Relaxed crystal structures

DyRhP (P-6m2), relaxed in r2SCAN:
{"group": "P-6m2", "cell": {"a": 4.031, "c": 3.925}, "sites": [["Dy", "1a", 0, 0, 0], ["Rh", "1d", "1/3", "2/3", 0.5], ["P", "1f", "2/3", "1/3", 0.5]]}

DyRhIn5 (P4/mmm), relaxed in r2SCAN:
{"group": "P4/mmm", "cell": {"a": 4.623, "c": 7.454}, "sites": [["Dy", "1a", 0, 0, 0], ["Rh", "1b", 0, 0, 0.5], ["In", "1c", 0.5, 0.5, 0], ["In", "4i", 0, 0.5, 0.3017]]}

DyRhBi (Pnma), relaxed in r2SCAN:
{"group": "Pnma", "cell": {"a": 7.228, "b": 4.691, "c": 7.898}, "sites": [["Dy", "4c", 0.0113, 0.25, 0.6977], ["Rh", "4c", 0.2912, 0.25, 0.4247], ["Bi", "4c", 0.1868, 0.25, 0.0934]]}

Dy2MgRh (Fm-3m), relaxed in r2SCAN:
{"group": "Fm-3m", "cell": {"a": 7.109}, "sites": [["Rh", "4a", 0, 0, 0], ["Mg", "4b", 0.5, 0.5, 0.5], ["Dy", "8c", 0.25, 0.25, 0.25]]}

Dy2RhAg (Fm-3m), relaxed in r2SCAN:
{"group": "Fm-3m", "cell": {"a": 6.998}, "sites": [["Rh", "4a", 0, 0, 0], ["Ag", "4b", 0.5, 0.5, 0.5], ["Dy", "8c", 0.25, 0.25, 0.25]]}

Dy2RhHg (Fm-3m), relaxed in r2SCAN:
{"group": "Fm-3m", "cell": {"a": 7.091}, "sites": [["Rh", "4a", 0, 0, 0], ["Hg", "4b", 0.5, 0.5, 0.5], ["Dy", "8c", 0.25, 0.25, 0.25]]}

Dy2RhAg (P4/mmm), relaxed in r2SCAN:
{"group": "P4/mmm", "cell": {"a": 3.463, "c": 7.202}, "sites": [["Rh", "1a", 0, 0, 0], ["Ag", "1b", 0, 0, 0.5], ["Dy", "2h", 0.5, 0.5, 0.2301]]}

Dy2RhAu (Fm-3m), relaxed in r2SCAN:
{"group": "Fm-3m", "cell": {"a": 6.978}, "sites": [["Rh", "4a", 0, 0, 0], ["Au", "4b", 0.5, 0.5, 0.5], ["Dy", "8c", 0.25, 0.25, 0.25]]}
